Crystal record: CsLuSSe (Pmm2)

This crystal was derived from RbInSSe (Pmm2; itself a randomly generated crystal) by replacing Rb by Cs, then replacing In by Lu.

We optimised the atoms and lattice with plane-wave PBE in GPAW, keeping the symmetry. We then ran mBJ (VASP) on the result. For comparison we relaxed it with the machine-learned potential PET-OMat-S and PBE+D3(BJ) (VASP).

Computing times, on virtual CPUs of a shared server
Method | k-points | One run
PBE (GPAW) | 7×7×4 | 94 s on 2 CPUs
PBE+D3(BJ) (VASP) | 7×7×4 | not given
mBJ (VASP) | 7×7×4 | not given
PET-OMat-S | n/a | under 1 s on 1 CPU
One run is the wall time to compute the 4-atom cell from scratch, at fixed geometry with those k-points, plus any analysis of its bands, orbitals and charges, which differs between methods.

A machine-learned potential finds that this structure, once disturbed, distorts and gains at least 75 meV per atom. The formation energy's elemental references include the S8 molecule.

The crystal is orthorhombic (Pmm2). Its primitive cell in JSON:
{"lattice_angstrom": [[4.302, 0.0, 0.0], [0.0, 4.4608, 0.0], [0.0, 0.0, 8.2614]], "species": ["S", "Se", "Cs", "Lu"], "fractional": [[0.5, 0.0, 0.8136], [0.0, 0.5, 0.1685], [0.5, 0.5, 0.5028], [0.0, 0.0, 0.9853]]}

Cs has 2 S at 3.40 and 2 Se at 3.50 Å; Lu has 2 S at 2.58 and 2 Se at 2.70 Å.

Property | PBE | mBJ | PET-OMat-S | PBE+D3(BJ)
Band gap (eV) | 2.00 | 3.84 | n/a | 2.04
Formation energy (eV/atom) | −1.507 | n/a | −1.533 | −1.535
Volume per atom (Å³) | 39.63 | n/a | 39.45 | 38.00
Harmonic-mean electron mass (m_e) | 0.431 | n/a | n/a | 0.434
Highest TO phonon at Γ (cm⁻¹) | 256 | n/a | 258 | n/a

In PBE the gap is direct; the valence edge is mainly Se p; the conduction edge is mainly S s, Cs s and Se s.

At 0 K, PBE finds it unstable against strain.